Relaxed structures from a DFT study of a free-standing (100) film of 4 cation layers cut from antipolar orthorhombic (Pbca) HfO2; indexed on a 10.0 × 5.2 × 5.0 Å cell, bare

They can include metastable forms, forms that only their symmetry keeps from distorting, and reference structures, such as a clean host or a free molecule. Many lattices were held, and may come from another functional. Learned potentials proposed many of the starting structures, and made any amorphous part.

A film (8 Hf and 16 O atoms), relaxed in r2SCAN+rVV10:
24
Lattice="5.0416 0 0 0 5.2154 0 0 0 23.2" pbc="T T F"
O 2.05 3.412 7.021
O 4.57 4.441 7.021
Hf 3.708 2.964 8.005
Hf 1.188 4.889 8.005
O 2.496 1.215 8.815
O 5.016 1.422 8.815
O 0.04 3.906 9.429
O 2.561 3.947 9.429
Hf 3.801 0.254 10.251
Hf 1.281 2.384 10.251
O 0.652 0.659 11.186
O 3.173 1.978 11.186
O 0.653 3.266 12.014
O 3.173 4.586 12.014
Hf 3.802 2.862 12.949
Hf 1.281 4.992 12.949
O 0.04 1.298 13.77
O 2.561 1.339 13.77
O 2.496 3.823 14.385
O 5.017 4.03 14.384
Hf 3.709 0.356 15.195
Hf 1.188 2.282 15.194
O 2.05 0.805 16.179
O 4.571 1.834 16.179

A film (8 Hf and 16 O atoms), relaxed in r2SCAN+rVV10:
24
Lattice="5.0416 0 0 0 5.2154 0 0 0 23.5" pbc="T T F"
O 2.042 3.401 7.003
O 4.573 4.437 6.981
Hf 3.712 2.958 7.967
Hf 1.186 4.887 7.98
O 2.5 1.202 8.804
O 5.007 1.416 8.782
O 0.037 3.9 9.379
O 2.571 3.925 9.415
Hf 1.269 2.363 10.199
Hf 3.809 0.213 10.257
O 0.649 0.672 11.159
O 3.091 1.939 11.212
O 0.592 3.359 11.905
O 3.193 4.667 12.044
Hf 3.936 2.719 12.849
Hf 1.325 4.947 12.974
O 0.077 1.282 13.648
O 2.409 3.363 14.002
O 4.985 3.79 14.524
O 2.343 0.732 14.634
Hf 1.098 2.193 15.378
Hf 3.531 4.707 15.612
O 4.809 0.942 16.287
O 2.303 3.419 16.519

A film (8 Hf and 16 O atoms), relaxed in r2SCAN+rVV10:
24
Lattice="5.0416 0 0 0 5.2154 0 0 0 23.2" pbc="T T F"
O 2.025 3.396 7.006
O 4.545 4.426 7.007
Hf 3.683 2.948 7.991
Hf 1.163 4.873 7.991
O 2.471 1.199 8.801
O 4.991 1.408 8.802
O 0.015 3.891 9.415
O 2.535 3.93 9.415
Hf 3.775 0.239 10.237
Hf 1.254 2.367 10.237
O 0.624 0.644 11.176
O 3.145 1.962 11.176
O 0.615 3.247 11.997
O 3.135 4.575 11.997
Hf 3.767 2.849 12.94
Hf 1.246 4.973 12.94
O 2.438 1.332 13.754
O 4.959 1.275 13.754
O 0.01 3.89 14.387
O 2.531 3.932 14.388
Hf 3.813 0.333 15.191
Hf 1.292 2.273 15.191
O 0.392 0.823 16.193
O 2.913 1.783 16.194

A film (8 Hf and 16 O atoms), relaxed in r2SCAN+rVV10:
24
Lattice="5.0416 0 0 0 5.2154 0 0 0 24" pbc="T T F"
O 2.579 0.712 7.022
O 5.03 3.59 7.021
Hf 3.805 2.151 7.701
Hf 1.284 4.759 8.063
O 0.132 1.141 8.692
O 2.435 3.16 8.692
O 2.438 0.516 9.766
O 0.128 3.785 9.765
Hf 1.283 2.151 10.294
Hf 3.804 4.758 10.929
O 4.94 1.214 11.448
O 2.668 3.088 11.449
O 2.668 0.48 12.551
O 4.94 3.822 12.552
Hf 3.804 2.151 13.071
Hf 1.284 4.759 13.706
O 0.129 1.178 14.234
O 2.438 3.124 14.234
O 2.435 0.553 15.308
O 0.132 3.749 15.309
Hf 1.284 2.151 15.937
Hf 3.805 4.759 16.299
O 5.03 0.982 16.979
O 2.579 3.32 16.979
